Relaxed structures from a DFT study of the aqueous cleavage of the Si-C bond of Si(OH)3-CH2SiH3 (a cluster model of SiC or SiCO) by F⁻; 3 further explicit waters

They can include metastable forms and fragments. Learned potentials proposed many of the starting structures.

The reactants' complex (1 C, 1 F, 14 H, 6 O and 2 Si atoms, charge -1, singlet), relaxed in B3LYP-D4 in a continuum of water:
24
pbc="F F F"
O -0.84 -0.45 -1.17
Si -0.732 0.581 0.109
O 0.294 1.82 -0.242
O -0.223 -0.223 1.453
C -2.413 1.273 0.451
Si -3.827 0.057 0.605
F 3.184 -1.047 -0.661
O 1.416 -1.004 -2.531
O 1.667 -2.113 1.122
O 2.934 1.404 0.08
H -0.013 -0.649 -1.687
H 1.27 1.676 -0.109
H 0.48 -0.921 1.352
H -2.36 1.853 1.39
H -2.668 1.99 -0.35
H -4.071 -0.652 -0.678
H -5.086 0.754 0.982
H -3.55 -0.966 1.648
H 1.645 -0.276 -3.127
H 2.14 -1.016 -1.838
H 2.303 -1.728 0.449
H 2.195 -2.262 1.92
H 3.076 0.448 -0.185
H 3.178 1.449 1.016

The products' complex (1 C, 1 F, 14 H, 6 O and 2 Si atoms, charge -1, singlet), relaxed in B3LYP-D4 in a continuum of water:
24
pbc="F F F"
O -0.763 -2.335 0.744
Si 0.491 -2.091 -0.311
O 0.216 -1.025 -1.438
O 1.813 -1.87 0.627
C -0.416 1.115 1.948
Si -1.831 1.503 0.792
F 0.745 -3.572 -0.962
O 2.99 0.572 0.534
O -2.189 -0.818 -2.534
O 1.414 1.286 -1.548
H -1.655 -2.228 0.382
H 0.324 0.467 1.455
H 2.263 -0.985 0.61
H 0.091 2.042 2.258
H -0.781 0.599 2.85
H -1.345 2.174 -0.444
H -2.809 2.418 1.443
H -2.564 0.276 0.386
H 2.474 0.943 -0.23
H 3.906 0.522 0.221
H -2.757 -0.46 -1.836
H -1.285 -0.895 -2.106
H 0.917 0.405 -1.518
H 0.753 1.958 -1.324

An intermediate (1 C, 1 F, 14 H, 6 O and 2 Si atoms, charge -1, singlet), relaxed in B3LYP-D4 in a continuum of water:
24
pbc="F F F"
O -0.877 -0.569 -0.624
Si 0.522 0.504 -0.599
O -0.395 1.774 -1.262
O 0.587 0.264 1.085
C 1.587 -0.551 -1.741
Si 2.607 -1.821 -0.833
F 1.869 1.665 -0.394
O -1.133 -0.277 3.124
O -2.998 -0.23 1.01
O -2.794 2.405 0.035
H -1.208 -0.728 -1.518
H 0.129 2.58 -1.377
H -0.49 -0.127 2.385
H 2.285 0.081 -2.315
H 0.956 -1.098 -2.462
H 3.438 -2.633 -1.767
H 1.751 -2.772 -0.073
H 3.539 -1.183 0.136
H -0.948 -1.175 3.438
H -2.543 -0.263 1.878
H 1.303 0.777 1.486
H -2.247 -0.392 0.376
H -2.987 1.539 0.458
H -1.954 2.23 -0.446
